Relaxed structures from a DFT study of EtSH adsorbed on bare NiAl(110)

They can include metastable forms and reference structures, such as a clean host or a free molecule. Learned potentials proposed many of the starting structures, and made any amorphous part.

A slab (Al32C2H6Ni32S), relaxed in r2SCAN+rVV10 with the first 32 atoms held:
73
Lattice="11.4299 0 0 -5.7149 8.0822 0 0 0 27" pbc="T T F"
Al 1.429 0 5
Al 4.286 0 5
Al 7.144 0 5
Al 10.001 0 5
Ni 0 2.021 5
Ni 2.857 2.021 5
Ni 5.715 2.021 5
Ni 8.572 2.021 5
Al -1.429 4.041 5
Al 1.429 4.041 5
Al 4.286 4.041 5
Al 7.144 4.041 5
Ni -2.857 6.062 5
Ni 0 6.062 5
Ni 2.857 6.062 5
Ni 5.715 6.062 5
Ni 0 0 7.021
Ni 2.857 0 7.021
Ni 5.715 0 7.021
Ni 8.572 0 7.021
Al -1.429 2.021 7.021
Al 1.429 2.021 7.021
Al 4.286 2.021 7.021
Al 7.144 2.021 7.021
Ni -2.857 4.041 7.021
Ni 0 4.041 7.021
Ni 2.857 4.041 7.021
Ni 5.715 4.041 7.021
Al -4.286 6.062 7.021
Al -1.429 6.062 7.021
Al 1.429 6.062 7.021
Al 4.286 6.062 7.021
Al 1.43 0.001 9.043
Al 7.142 0.006 9.043
Ni -0.002 2.02 9.009
Ni 2.861 2.02 9.013
Ni 5.712 2.024 9.009
Ni 8.573 2.023 9.008
Al -1.432 4.043 9.035
Al 1.43 4.036 9.042
Al 4.289 4.043 9.036
Al 7.142 4.04 9.042
Ni -2.86 6.061 9.009
Ni 0.016 6.062 9.04
Ni 2.843 6.063 9.042
Ni 5.715 6.062 9.01
Al -1.432 8.081 9.032
Al 4.29 8.08 9.034
Ni 2.861 0 10.947
Ni 8.582 0.001 10.93
Ni 11.428 0 10.946
Ni -0.006 4.035 10.934
Ni 2.863 4.036 10.939
Ni 5.714 4.036 10.946
Ni 8.571 4.034 10.947
Ni -0.014 8.079 10.931
Al 1.428 2.019 11.129
Al 4.289 2.018 11.14
Al 7.14 2.012 11.138
Al 10 2.018 11.136
Al -1.445 6.056 11.11
Al 4.301 6.056 11.123
Al 7.143 6.06 11.133
Al 1.433 6.053 11.268
H 0.082 4.334 13.738
S 1.438 6.314 13.813
H 0.306 7.048 13.81
H 2.5 3.624 13.9
C 0.755 4.753 14.492
C 1.905 3.814 14.797
H 1.511 2.856 15.143
H 0.186 5.012 15.385
H 2.561 4.221 15.568

A slab (Al32C2H6Ni32S), relaxed in r2SCAN+rVV10 with the first 32 atoms held:
73
Lattice="11.4299 0 0 -5.7149 8.0822 0 0 0 27" pbc="T T F"
Al 1.429 0 5
Al 4.286 0 5
Al 7.144 0 5
Al 10.001 0 5
Ni 0 2.021 5
Ni 2.857 2.021 5
Ni 5.715 2.021 5
Ni 8.572 2.021 5
Al -1.429 4.041 5
Al 1.429 4.041 5
Al 4.286 4.041 5
Al 7.144 4.041 5
Ni -2.857 6.062 5
Ni 0 6.062 5
Ni 2.857 6.062 5
Ni 5.715 6.062 5
Ni 0 0 7.021
Ni 2.857 0 7.021
Ni 5.715 0 7.021
Ni 8.572 0 7.021
Al -1.429 2.021 7.021
Al 1.429 2.021 7.021
Al 4.286 2.021 7.021
Al 7.144 2.021 7.021
Ni -2.857 4.041 7.021
Ni 0 4.041 7.021
Ni 2.857 4.041 7.021
Ni 5.715 4.041 7.021
Al -4.286 6.062 7.021
Al -1.429 6.062 7.021
Al 1.429 6.062 7.021
Al 4.286 6.062 7.021
Al 1.429 0.003 9.035
Al 4.29 0.003 9.034
Al 10.002 0.002 9.033
Ni -0.005 2.028 9.002
Ni 2.859 2.031 9.048
Ni 5.724 2.027 9.003
Ni 8.568 2.013 9.018
Al -1.436 4.04 9.039
Al 7.154 4.041 9.033
Ni -2.857 6.069 9.016
Ni -0.01 6.055 9.003
Ni 2.857 6.054 9.036
Ni 5.724 6.054 9
Al 1.423 8.08 9.033
Al 1.451 4.042 9.089
Al 4.264 4.04 9.083
Ni 0 0.002 10.948
Ni 2.856 0.013 10.945
Ni 5.757 4.046 10.934
Ni 0.001 8.078 10.948
Ni 2.855 8.072 10.945
Ni -2.858 4.042 10.956
Ni -0.037 4.036 10.95
Al 1.395 1.999 11.092
Al 4.33 1.992 11.091
Al 9.988 2.011 11.136
Al -4.279 6.071 11.144
Al -1.435 6.072 11.144
Al 1.391 6.083 11.078
Al 4.319 6.095 11.072
Al 7.144 2.012 11.151
Ni 2.866 4.056 11.201
S 3.1 3.963 13.428
H 0.145 4.087 13.618
H 4.213 4.66 13.732
H 1.824 5.952 13.947
C 1.939 4.98 14.434
C 0.617 4.261 14.59
H 0.743 3.299 15.089
H -0.066 4.875 15.18
H 2.437 5.124 15.394

A slab (Al32C2H6Ni32S), relaxed in r2SCAN+rVV10 with the first 32 atoms held:
73
Lattice="11.4299 0 0 -5.7149 8.0822 0 0 0 27" pbc="T T F"
Al 1.429 0 5
Al 4.286 0 5
Al 7.144 0 5
Al 10.001 0 5
Ni 0 2.021 5
Ni 2.857 2.021 5
Ni 5.715 2.021 5
Ni 8.572 2.021 5
Al -1.429 4.041 5
Al 1.429 4.041 5
Al 4.286 4.041 5
Al 7.144 4.041 5
Ni -2.857 6.062 5
Ni 0 6.062 5
Ni 2.857 6.062 5
Ni 5.715 6.062 5
Ni 0 0 7.021
Ni 2.857 0 7.021
Ni 5.715 0 7.021
Ni 8.572 0 7.021
Al -1.429 2.021 7.021
Al 1.429 2.021 7.021
Al 4.286 2.021 7.021
Al 7.144 2.021 7.021
Ni -2.857 4.041 7.021
Ni 0 4.041 7.021
Ni 2.857 4.041 7.021
Ni 5.715 4.041 7.021
Al -4.286 6.062 7.021
Al -1.429 6.062 7.021
Al 1.429 6.062 7.021
Al 4.286 6.062 7.021
Al 1.431 0.006 9.036
Al 4.29 0.005 9.035
Al 10.002 0.001 9.034
Ni -0.006 2.029 9.002
Ni 2.861 2.036 9.044
Ni 5.725 2.03 9.006
Ni 8.568 2.013 9.018
Al -1.439 4.042 9.032
Al 7.153 4.043 9.034
Ni -2.855 6.071 9.016
Ni -0.012 6.057 9.004
Ni 2.855 6.054 9.04
Ni 5.726 6.058 8.998
Al 1.423 8.081 9.034
Al 1.449 4.044 9.087
Al 4.266 4.044 9.086
Ni 0.002 0.004 10.947
Ni 2.858 0.012 10.949
Ni -0.05 4.042 10.938
Ni 5.761 4.046 10.938
Ni 2.857 8.073 10.945
Ni 5.716 0.001 10.95
Ni -2.857 4.043 10.954
Al 1.399 2.002 11.085
Al 4.327 1.993 11.091
Al 9.991 2.013 11.139
Al -4.278 6.072 11.144
Al -1.433 6.074 11.147
Al 1.392 6.087 11.084
Al 4.323 6.09 11.07
Al 7.147 2.014 11.152
Ni 2.857 4.044 11.195
S 3.026 4.045 13.434
H 0.674 4.455 13.733
H 3.227 5.328 13.813
H 1.158 2.814 14.145
C 1.412 3.868 14.284
C 1.501 4.245 15.748
H 1.746 5.302 15.868
H 0.537 4.069 16.229
H 2.258 3.656 16.268

A slab (Al32C2H6Ni32S), relaxed in rev-vdW-DF2 with the first 32 atoms held:
73
Lattice="11.5225 0 0 -5.7612 8.1476 0 0 0 27.2187" pbc="T T F"
Al 1.441 0 5.04
Al 4.321 0 5.04
Al 7.202 0 5.04
Al 10.082 0 5.04
Ni 0 2.037 5.04
Ni 2.88 2.037 5.04
Ni 5.761 2.037 5.04
Ni 8.641 2.037 5.04
Al -1.441 4.074 5.04
Al 1.441 4.074 5.04
Al 4.321 4.074 5.04
Al 7.202 4.074 5.04
Ni -2.88 6.111 5.04
Ni 0 6.111 5.04
Ni 2.88 6.111 5.04
Ni 5.761 6.111 5.04
Ni 0 0 7.078
Ni 2.88 0 7.078
Ni 5.761 0 7.078
Ni 8.641 0 7.078
Al -1.441 2.037 7.078
Al 1.441 2.037 7.078
Al 4.321 2.037 7.078
Al 7.202 2.037 7.078
Ni -2.88 4.074 7.078
Ni 0 4.074 7.078
Ni 2.88 4.074 7.078
Ni 5.761 4.074 7.078
Al -4.321 6.111 7.078
Al -1.441 6.111 7.078
Al 1.441 6.111 7.078
Al 4.321 6.111 7.078
Al 1.44 0 9.108
Al 4.327 0.001 9.109
Ni -0.01 2.044 9.067
Ni 2.884 2.049 9.11
Ni 5.773 2.045 9.072
Ni 8.637 2.029 9.087
Al -1.448 4.075 9.112
Al 7.212 4.075 9.109
Ni -2.878 6.119 9.088
Ni -0.008 6.104 9.073
Ni 2.878 6.099 9.121
Ni 5.768 6.104 9.067
Al 1.435 8.144 9.111
Al 4.319 8.146 9.11
Al 1.46 4.075 9.16
Al 4.301 4.074 9.156
Ni 0 0.002 11.037
Ni 2.88 0.007 11.038
Ni -2.88 4.073 11.048
Ni -0.04 4.068 11.037
Ni 5.804 4.078 11.027
Ni -0.001 8.146 11.043
Ni 2.878 8.134 11.039
Al 1.407 2.01 11.166
Al 4.36 2.005 11.18
Al 10.07 2.027 11.241
Al -4.313 6.119 11.245
Al -1.443 6.117 11.25
Al 1.398 6.13 11.198
Al 4.359 6.138 11.184
Al 7.203 2.028 11.252
Ni 2.883 4.051 11.268
S 3.041 4.181 13.523
H 4.076 3.382 13.915
H 1.73 2.212 14.037
H 0.795 3.724 14.076
C 1.727 3.246 14.417
C 1.901 3.309 15.924
H 2.843 2.839 16.24
H 1.895 4.347 16.284
H 1.075 2.77 16.413

A slab (Al32C2H6Ni32S), relaxed in vdW-DF2 with the first 32 atoms held:
73
Lattice="11.7522 0 0 -5.8761 8.3101 0 0 0 27.7614" pbc="T T F"
Al 1.469 0 5.141
Al 4.407 0 5.141
Al 7.346 0 5.141
Al 10.283 0 5.141
Ni 0 2.078 5.141
Ni 2.938 2.078 5.141
Ni 5.876 2.078 5.141
Ni 8.814 2.078 5.141
Al -1.469 4.155 5.141
Al 1.469 4.155 5.141
Al 4.407 4.155 5.141
Al 7.346 4.155 5.141
Ni -2.938 6.233 5.141
Ni 0 6.233 5.141
Ni 2.938 6.233 5.141
Ni 5.876 6.233 5.141
Ni 0 0 7.219
Ni 2.938 0 7.219
Ni 5.876 0 7.219
Ni 8.814 0 7.219
Al -1.469 2.078 7.219
Al 1.469 2.078 7.219
Al 4.407 2.078 7.219
Al 7.346 2.078 7.219
Ni -2.938 4.155 7.219
Ni 0 4.155 7.219
Ni 2.938 4.155 7.219
Ni 5.876 4.155 7.219
Al -4.407 6.233 7.219
Al -1.469 6.233 7.219
Al 1.469 6.233 7.219
Al 4.407 6.233 7.219
Ni -0.003 2.088 9.236
Ni 5.881 2.087 9.24
Ni -0.002 6.226 9.24
Ni 5.877 6.224 9.237
Al 4.413 -0.001 9.302
Al 7.34 0 9.304
Al 10.284 0.002 9.302
Ni 2.941 2.087 9.274
Ni 8.811 2.072 9.255
Al -1.476 4.157 9.303
Al 7.353 4.156 9.302
Ni -2.935 6.239 9.256
Ni 2.936 6.226 9.28
Al -4.408 8.308 9.301
Al 1.498 4.158 9.369
Al 4.378 4.156 9.368
Ni 0 0.002 11.276
Ni 2.938 0.008 11.275
Ni 5.875 0 11.279
Ni -2.937 4.155 11.285
Ni -0.045 4.151 11.274
Ni 5.921 4.161 11.271
Ni 2.937 8.299 11.274
Al 1.435 2.052 11.396
Al 4.449 2.051 11.411
Al 1.425 6.254 11.424
Al 4.445 6.259 11.412
Al 7.347 2.07 11.483
Al 10.27 2.069 11.473
Ni 2.935 4.138 11.54
Al -4.397 6.242 11.477
Al -1.472 6.241 11.482
S 3.062 4.282 14.01
H 4.019 3.398 14.385
H 1.593 2.398 14.497
H 0.758 3.953 14.505
C 1.639 3.422 14.871
C 1.75 3.475 16.397
H 2.642 2.952 16.749
H 0.877 2.99 16.843
H 1.792 4.505 16.756
